Relaxed point defects in CuSbNa2 (Cmcm)

Each is one defect in a periodic cell, named by the atoms that it adds and removes. Nearby atoms may have rearranged, and its site needn't be the most stable one. Unless it was free, the lattice is the bulk crystal's, which may come from another functional.

One interstitial H atom (Cu12HNa24Sb12, charge +1), relaxed in r2SCAN+rVV10:
49
Lattice="-9.2291 0 5.4421 9.2291 0 5.4421 -4.6145 11.4344 0" pbc="T T T"
Cu -0.007 0.037 0.024
Sb -0.003 2.135 1.395
Na -1.621 4.985 1.362
Sb -4.611 5.909 1.367
Na -2.985 8.727 1.385
Cu -4.621 3.812 2.734
Cu -0.021 7.621 2.733
Cu -4.619 11.427 2.696
Sb -4.615 1.707 4.092
Sb 4.621 1.709 4.089
Na -1.662 2.72 4.078
Na 1.667 2.72 4.098
Na -7.549 2.771 4.103
Sb -0.003 5.511 4.082
Na -6.248 6.497 4.081
Na -3.006 6.498 4.086
Na 2.984 6.464 4.082
Sb -4.618 9.356 4.09
Na -10.827 10.267 4.074
Na -7.62 10.31 4.086
Na -1.627 10.3 4.079
Na 1.597 10.279 4.088
Cu 4.606 3.813 5.445
Cu 0.007 7.621 5.431
Cu -4.617 3.81 5.452
Cu -9.216 7.611 5.463
Cu -4.604 11.411 5.51
Na -6.217 1.126 6.806
Na -2.998 1.132 6.822
Na 3.014 1.124 6.802
Na 6.224 1.137 6.822
Sb 0.01 2.128 6.793
Na -7.603 4.978 6.808
Na -1.622 4.985 6.801
Na 1.628 4.981 6.805
Sb -4.615 5.916 6.807
Na -6.237 8.737 6.805
Na -2.98 8.729 6.819
Na 2.992 8.734 6.805
Sb -9.229 9.716 6.808
Sb 0.005 9.715 6.799
Cu 0.007 0.059 8.21
Cu -4.614 3.808 8.161
Cu 0.013 7.615 8.151
Na -1.669 2.774 9.525
Sb -0.014 5.529 9.524
Na -3.01 6.473 9.533
Sb -4.614 9.326 9.542
H 0.004 0.956 9.563

One interstitial H atom (Cu12HNa24Sb12, charge -1), relaxed in r2SCAN+rVV10:
49
Lattice="-9.2291 0 5.4421 9.2291 0 5.4421 -4.6145 11.4344 0" pbc="T T T"
Sb 0.089 2.068 1.349
Na -1.734 4.855 1.342
H -3.442 3.191 1.38
Na -3.027 8.756 1.359
Cu -4.369 3.789 2.642
Cu -0.028 7.626 2.711
Cu -4.583 11.418 2.718
Sb 4.663 1.702 4.041
Na -1.593 2.651 4.027
Sb -4.573 1.707 4.13
Na -7.527 2.714 4.083
Na 1.695 2.72 4.089
Sb -0.04 5.526 4.071
Na -6.224 6.433 4.055
Na 3.002 6.434 4.093
Na -3.044 6.458 4.054
Sb -4.636 9.337 4.102
Na -7.613 10.323 4.096
Na -1.649 10.349 4.077
Na 1.619 10.322 4.066
Na -10.88 10.355 4.073
Cu -4.625 3.918 5.259
Cu -9.257 7.627 5.437
Cu -0.026 7.622 5.439
Cu -13.808 11.415 5.431
Cu 0.017 0.006 5.455
Cu 4.854 3.776 5.531
Na 6.297 1.064 6.803
Na -6.154 1.216 6.804
Na -2.974 1.179 6.806
Na 3.098 1.211 6.803
Sb 0.055 2.115 6.802
Na -7.648 4.949 6.813
Na -1.672 4.905 6.797
Na 1.602 4.995 6.811
Sb -4.652 5.887 6.801
Sb 4.51 6.012 6.793
Na -6.273 8.706 6.796
Na -3.004 8.724 6.812
Na 2.97 8.764 6.788
Sb -9.248 9.726 6.794
Sb -0.017 9.721 6.801
Cu 0.022 0.005 8.152
Cu -0.024 7.618 8.165
Cu -4.614 3.918 8.347
Sb -0.031 5.518 9.535
Na -3.036 6.463 9.549
Sb -4.632 9.327 9.497
Na -1.587 2.642 9.553

One interstitial H atom (Cu12HNa24Sb12, atomic moments summing to 0.5 μB), relaxed in r2SCAN+rVV10:
49
Lattice="-9.2291 0 5.4421 9.2291 0 5.4421 -4.6145 11.4344 0" pbc="T T T"
Na -1.635 4.953 1.37
Sb -4.618 5.916 1.367
Na -3.004 8.787 1.375
Sb 0.002 2.124 1.451
Cu -4.625 3.814 2.728
Cu -0.007 7.623 2.732
Cu -4.615 11.393 2.677
Sb -4.635 1.71 4.088
Sb 4.64 1.712 4.091
Na -7.614 2.706 4.096
Na -1.642 2.678 4.088
Na 1.653 2.681 4.099
Sb -0.003 5.522 4.09
Na -6.249 6.505 4.083
Na -2.997 6.509 4.092
Na 2.984 6.493 4.083
Sb -4.612 9.332 4.091
Na -10.838 10.271 4.082
Na -7.592 10.309 4.105
Na -1.626 10.311 4.084
Na 1.622 10.288 4.093
Cu -9.234 0.06 5.431
Cu -4.623 3.813 5.447
Cu 4.62 3.816 5.448
Cu 0.004 7.624 5.444
Cu -9.224 7.618 5.455
Cu -4.606 11.385 5.515
Sb 0.005 2.123 6.732
Na -6.229 1.128 6.81
Na -2.99 1.135 6.814
Na 3.003 1.125 6.799
Na 6.238 1.13 6.825
Na -7.602 4.95 6.815
Na -1.632 4.956 6.799
Na 1.63 4.953 6.811
Sb -4.618 5.914 6.805
Na -6.215 8.78 6.808
Na -3.011 8.786 6.823
Na 3.007 8.781 6.804
Sb -9.223 9.721 6.811
Sb 0.004 9.721 6.808
Cu 0.003 0.057 8.193
Cu -4.607 3.812 8.167
Cu 0.004 7.619 8.163
H -0.037 1.014 9.532
Na -1.617 2.718 9.536
Sb -0.007 5.523 9.53
Na -3.003 6.496 9.53
Sb -4.607 9.315 9.538
